Relaxed structures: Zr3NbAl2C2

One point defect at a time was put into Zr3NbAl2C2: Al vacancy (next to 6 Al, 3 Nb and 3 Zr); Nb-on-Zr antisite (site 1 of 3); Zr-on-Nb antisite. The perfect cell has 32 atoms. Its lattice was held, and the atoms relaxed.

Zr3NbAl2C2 (P3m1), relaxed in r2SCAN+SOC:
{"group": "P3m1", "cell": {"a": 3.258, "c": 14.428}, "sites": [["Al", "1a", 0, 0, 0.6752], ["Al", "1b", "1/3", "2/3", 0.1667], ["C", "1c", "2/3", "1/3", 0.421], ["C", "1c", "2/3", "1/3", 0.9104], ["Nb", "1b", "1/3", "2/3", 0.8287], ["Zr", "1a", 0, 0, 0.0013], ["Zr", "1a", 0, 0, 0.3324], ["Zr", "1b", "1/3", "2/3", 0.5108]]}

A neutral Al vacancy (next to 6 Al, 3 Nb and 3 Zr) in Zr3NbAl2C2 (P3m1), 32-atom cell, relaxed in r2SCAN:
{"group": "P3m1", "cell": {"a": 6.516, "c": 14.429}, "sites": [["Al", "1c", "2/3", "1/3", 0.1665], ["Al", "3d", 0.005, 0.5025, 0.676], ["Al", "3d", 0.169, 0.338, 0.1668], ["C", "1b", "1/3", "2/3", 0.4241], ["C", "1b", "1/3", "2/3", 0.9044], ["C", "3d", 0.3336, 0.1668, 0.4237], ["C", "3d", 0.3351, 0.1676, 0.9088], ["Nb", "1c", "2/3", "1/3", 0.826], ["Nb", "3d", 0.1634, 0.3268, 0.8273], ["Zr", "1a", 0, 0, 0.0005], ["Zr", "1a", 0, 0, 0.3341], ["Zr", "1c", "2/3", "1/3", 0.5133], ["Zr", "3d", 0.0002, 0.5001, 0.9991], ["Zr", "3d", 0.1681, 0.3362, 0.5118], ["Zr", "3d", 0.5002, 0.0004, 0.3339]]}

A neutral Al vacancy (next to 6 Al, 3 Nb and 3 Zr) in Zr3NbAl2C2 (P3m1), 32-atom cell, relaxed in PBEsol:
{"group": "P3m1", "cell": {"a": 6.46, "c": 14.366}, "sites": [["Al", "1a", 0, 0, 0.1665], ["Al", "3d", 0.3329, 0.1665, 0.6758], ["Al", "3d", 0.5012, 0.0025, 0.1669], ["C", "1c", "2/3", "1/3", 0.4242], ["C", "1c", "2/3", "1/3", 0.9045], ["C", "3d", 0.166, 0.332, 0.9087], ["C", "3d", 0.1666, 0.3332, 0.4237], ["Nb", "1a", 0, 0, 0.8269], ["Nb", "3d", 0.0054, 0.5027, 0.8272], ["Zr", "1a", 0, 0, 0.5127], ["Zr", "1b", "1/3", "2/3", 0.3344], ["Zr", "1b", "1/3", "2/3", 0.9997], ["Zr", "3d", 0.3332, 0.1666, 0.3344], ["Zr", "3d", 0.3339, 0.1669, 0.9988], ["Zr", "3d", 0.501, 0.0019, 0.5121]]}

A neutral Al vacancy (next to 6 Al, 3 Nb and 3 Zr) in Zr3NbAl2C2 (P3m1), 32-atom cell, relaxed in r2SCAN+SOC:
{"group": "P3m1", "cell": {"a": 6.516, "c": 14.428}, "sites": [["Al", "1c", "2/3", "1/3", 0.1665], ["Al", "3d", 0.0073, 0.5037, 0.676], ["Al", "3d", 0.1687, 0.3374, 0.1668], ["C", "1b", "1/3", "2/3", 0.4239], ["C", "1b", "1/3", "2/3", 0.9047], ["C", "3d", 0.3337, 0.1668, 0.4238], ["C", "3d", 0.3353, 0.1676, 0.9087], ["Nb", "1c", "2/3", "1/3", 0.8259], ["Nb", "3d", 0.1636, 0.3273, 0.8274], ["Zr", "1a", 0, 0, 0.0004], ["Zr", "1a", 0, 0, 0.3341], ["Zr", "1c", "2/3", "1/3", 0.5135], ["Zr", "3d", 0.0002, 0.5001, 0.9992], ["Zr", "3d", 0.1682, 0.3364, 0.5117], ["Zr", "3d", 0.5003, 0.0005, 0.3339]]}

A neutral Nb-on-Zr antisite (site 1 of 3) in Zr3NbAl2C2 (P3m1), 32-atom cell, relaxed in r2SCAN:
{"group": "P3m1", "cell": {"a": 6.516, "c": 14.429}, "sites": [["Al", "1a", 0, 0, 0.1673], ["Al", "1b", "1/3", "2/3", 0.6756], ["Al", "3d", 0.0266, 0.5133, 0.1637], ["Al", "3d", 0.3319, 0.1659, 0.6757], ["C", "1c", "2/3", "1/3", 0.4189], ["C", "1c", "2/3", "1/3", 0.9129], ["C", "3d", 0.1662, 0.3324, 0.4205], ["C", "3d", 0.1688, 0.3377, 0.9128], ["Nb", "1a", 0, 0, 0.8319], ["Nb", "1b", "1/3", "2/3", 0.9956], ["Nb", "3d", 0.5004, 0.0007, 0.8299], ["Zr", "1a", 0, 0, 0.5096], ["Zr", "1b", "1/3", "2/3", 0.3338], ["Zr", "3d", 0.333, 0.1665, 0.3304], ["Zr", "3d", 0.3339, 0.167, 0.0038], ["Zr", "3d", 0.5003, 0.0007, 0.5101]]}

A neutral Nb-on-Zr antisite (site 1 of 3) in Zr3NbAl2C2 (P3m1), 32-atom cell, relaxed in PBEsol:
{"group": "P3m1", "cell": {"a": 6.46, "c": 14.366}, "sites": [["Al", "1a", 0, 0, 0.6754], ["Al", "1c", "2/3", "1/3", 0.1674], ["Al", "3d", 0.1561, 0.3122, 0.1639], ["Al", "3d", 0.5008, 0.0016, 0.6755], ["C", "1b", "1/3", "2/3", 0.4195], ["C", "1b", "1/3", "2/3", 0.9126], ["C", "3d", 0.3291, 0.1646, 0.9129], ["C", "3d", 0.334, 0.167, 0.4205], ["Nb", "1a", 0, 0, 0.9955], ["Nb", "1c", "2/3", "1/3", 0.8322], ["Nb", "3d", 0.1669, 0.3338, 0.8302], ["Zr", "1a", 0, 0, 0.3335], ["Zr", "1c", "2/3", "1/3", 0.5094], ["Zr", "3d", 0.0007, 0.5003, 0.0031], ["Zr", "3d", 0.1669, 0.3338, 0.5099], ["Zr", "3d", 0.5001, 0.0001, 0.331]]}

A neutral Nb-on-Zr antisite (site 1 of 3) in Zr3NbAl2C2 (P3m1), 32-atom cell, relaxed in r2SCAN+SOC:
{"group": "P3m1", "cell": {"a": 6.516, "c": 14.428}, "sites": [["Al", "1a", 0, 0, 0.6756], ["Al", "1c", "2/3", "1/3", 0.1673], ["Al", "3d", 0.1533, 0.3066, 0.1637], ["Al", "3d", 0.5005, 0.0011, 0.6757], ["C", "1b", "1/3", "2/3", 0.4189], ["C", "1b", "1/3", "2/3", 0.9129], ["C", "3d", 0.3291, 0.1646, 0.9128], ["C", "3d", 0.3343, 0.1671, 0.4204], ["Nb", "1a", 0, 0, 0.9955], ["Nb", "1c", "2/3", "1/3", 0.8319], ["Nb", "3d", 0.167, 0.334, 0.8299], ["Zr", "1a", 0, 0, 0.3338], ["Zr", "1c", "2/3", "1/3", 0.5097], ["Zr", "3d", 0.0006, 0.5003, 0.0038], ["Zr", "3d", 0.167, 0.334, 0.5101], ["Zr", "3d", 0.5002, 0.0003, 0.3304]]}

A neutral Zr-on-Nb antisite in Zr3NbAl2C2 (P3m1), 32-atom cell, relaxed in r2SCAN:
{"group": "P3m1", "cell": {"a": 6.516, "c": 14.429}, "sites": [["Al", "1a", 0, 0, 0.1666], ["Al", "1b", "1/3", "2/3", 0.6765], ["Al", "3d", 0.3566, 0.1783, 0.673], ["Al", "3d", 0.501, 0.0019, 0.1671], ["C", "1c", "2/3", "1/3", 0.4196], ["C", "1c", "2/3", "1/3", 0.9113], ["C", "3d", 0.1665, 0.3329, 0.4209], ["C", "3d", 0.1694, 0.3387, 0.9123], ["Nb", "3d", 0.0012, 0.5006, 0.8313], ["Zr", "1a", 0, 0, 0.5118], ["Zr", "1a", 0, 0, 0.8233], ["Zr", "1b", "1/3", "2/3", 0.0041], ["Zr", "1b", "1/3", "2/3", 0.3315], ["Zr", "3d", 0.0001, 0.5, 0.509], ["Zr", "3d", 0.3328, 0.1664, 0.3321], ["Zr", "3d", 0.3333, 0.1666, 0.0015]]}

A neutral Zr-on-Nb antisite in Zr3NbAl2C2 (P3m1), 32-atom cell, relaxed in PBEsol:
{"group": "P3m1", "cell": {"a": 6.46, "c": 14.366}, "sites": [["Al", "1a", 0, 0, 0.1666], ["Al", "1b", "1/3", "2/3", 0.6762], ["Al", "3d", 0.353, 0.1765, 0.6728], ["Al", "3d", 0.5006, 0.0012, 0.1673], ["C", "1c", "2/3", "1/3", 0.42], ["C", "1c", "2/3", "1/3", 0.9111], ["C", "3d", 0.1665, 0.333, 0.421], ["C", "3d", 0.1693, 0.3385, 0.9123], ["Nb", "3d", 0.0012, 0.5006, 0.8312], ["Zr", "1a", 0, 0, 0.5113], ["Zr", "1a", 0, 0, 0.8239], ["Zr", "1b", "1/3", "2/3", 0.0037], ["Zr", "1b", "1/3", "2/3", 0.3319], ["Zr", "3d", 0.0001, 0.5, 0.509], ["Zr", "3d", 0.3328, 0.1664, 0.3324], ["Zr", "3d", 0.3334, 0.1667, 0.0013]]}

A neutral Zr-on-Nb antisite in Zr3NbAl2C2 (P3m1), 32-atom cell, relaxed in r2SCAN+SOC:
{"group": "P3m1", "cell": {"a": 6.516, "c": 14.428}, "sites": [["Al", "1a", 0, 0, 0.1666], ["Al", "1b", "1/3", "2/3", 0.6765], ["Al", "3d", 0.3565, 0.1783, 0.673], ["Al", "3d", 0.501, 0.0021, 0.1671], ["C", "1c", "2/3", "1/3", 0.4196], ["C", "1c", "2/3", "1/3", 0.9114], ["C", "3d", 0.1665, 0.3329, 0.4209], ["C", "3d", 0.1694, 0.3387, 0.9123], ["Nb", "3d", 0.0011, 0.5006, 0.8312], ["Zr", "1a", 0, 0, 0.5118], ["Zr", "1a", 0, 0, 0.8233], ["Zr", "1b", "1/3", "2/3", 0.0041], ["Zr", "1b", "1/3", "2/3", 0.3315], ["Zr", "3d", 0.0001, 0.5, 0.509], ["Zr", "3d", 0.3327, 0.1664, 0.3321], ["Zr", "3d", 0.3333, 0.1666, 0.0015]]}
